Relaxed crystal structures

CsLiMn2P2 (P4/nmm), relaxed in r2SCAN+rVV10:
{"group": "P4/nmm", "origin": 2, "cell": {"a": 4.128, "c": 14.917}, "sites": [["Li", "2a", 0.75, 0.25, 0], ["P", "2c", 0.25, 0.25, 0.1051], ["Mn", "4f", 0.75, 0.25, 0.1956], ["P", "2c", 0.25, 0.25, 0.7143], ["Cs", "2c", 0.25, 0.25, 0.4071]]}

LiMnP (P4222), relaxed in r2SCAN+rVV10:
{"group": "P4_222", "cell": {"a": 5.765, "c": 5.738}, "sites": [["Mn", "2a", 0, 0, 0], ["Mn", "2c", 0, 0.5, 0], ["Li", "2b", 0.5, 0.5, 0], ["Li", "2d", 0, 0.5, 0.5], ["P", "4n", 0.2411, 0.2411, 0.25]]}

CsMn4SbP2 (P4mm), relaxed in r2SCAN+rVV10:
{"group": "P4mm", "cell": {"a": 4.139, "c": 10.651}, "sites": [["Cs", "1a", 0, 0, 0], ["P", "1b", 0.5, 0.5, 0.2159], ["Mn", "2c", 0.5, 0, 0.3332], ["P", "1a", 0, 0, 0.4697], ["Mn", "2c", 0.5, 0, 0.6029], ["Sb", "1b", 0.5, 0.5, 0.7621]]}

LiMn4P3 (I-4m2), relaxed in r2SCAN+rVV10:
{"group": "I-4m2", "cell": {"a": 4.031, "c": 17.66}, "sites": [["Li", "2a", 0, 0, 0], ["P", "4f", 0, 0.5, 0.0938], ["Mn", "4e", 0, 0, 0.1682], ["Mn", "4e", 0, 0, 0.3338], ["P", "2d", 0, 0.5, 0.75]]}

MnZn2P2 (Fdd2), relaxed in r2SCAN+rVV10:
{"group": "Fdd2", "cell": {"a": 8.088, "b": 8.081, "c": 11.056}, "sites": [["Zn", "8a", 0, 0, 0], ["Mn", "8a", 0, 0, 0.2576], ["Zn", "8a", 0, 0, 0.7418], ["P", "16b", 0.247, 0.0057, 0.1247]]}

CsNaMn2P2 (P4mm), relaxed in r2SCAN+rVV10:
{"group": "P4mm", "cell": {"a": 4.1, "c": 8.608}, "sites": [["Mn", "2c", 0.5, 0, 0], ["P", "1a", 0, 0, 0.1656], ["Na", "1b", 0.5, 0.5, 0.2623], ["Cs", "1a", 0, 0, 0.6185], ["P", "1b", 0.5, 0.5, 0.8472]]}

LiMnP (P4/nmm), relaxed in r2SCAN+rVV10:
{"group": "P4/nmm", "origin": 2, "cell": {"a": 3.977, "c": 12.094}, "sites": [["Li", "2a", 0.75, 0.25, 0], ["P", "2c", 0.25, 0.25, 0.1307], ["Mn", "4f", 0.75, 0.25, 0.2455], ["P", "2c", 0.25, 0.25, 0.6383], ["Li", "2c", 0.25, 0.25, 0.429]]}

MgMn2P2 (P4mm), relaxed in r2SCAN+rVV10:
{"group": "P4mm", "cell": {"a": 3.879, "c": 6.134}, "sites": [["Mn", "2c", 0.5, 0, 0], ["P", "1a", 0, 0, 0.2429], ["Mg", "1b", 0.5, 0.5, 0.3745], ["P", "1b", 0.5, 0.5, 0.7801]]}

MnGeP2 (I-42d), relaxed in HSE06+D3:
{"group": "I-42d", "cell": {"a": 5.567, "c": 10.442}, "sites": [["Mn", "4a", 0, 0, 0], ["Ge", "4b", 0, 0, 0.5], ["P", "8d", 0.2686, 0.25, 0.125]]}
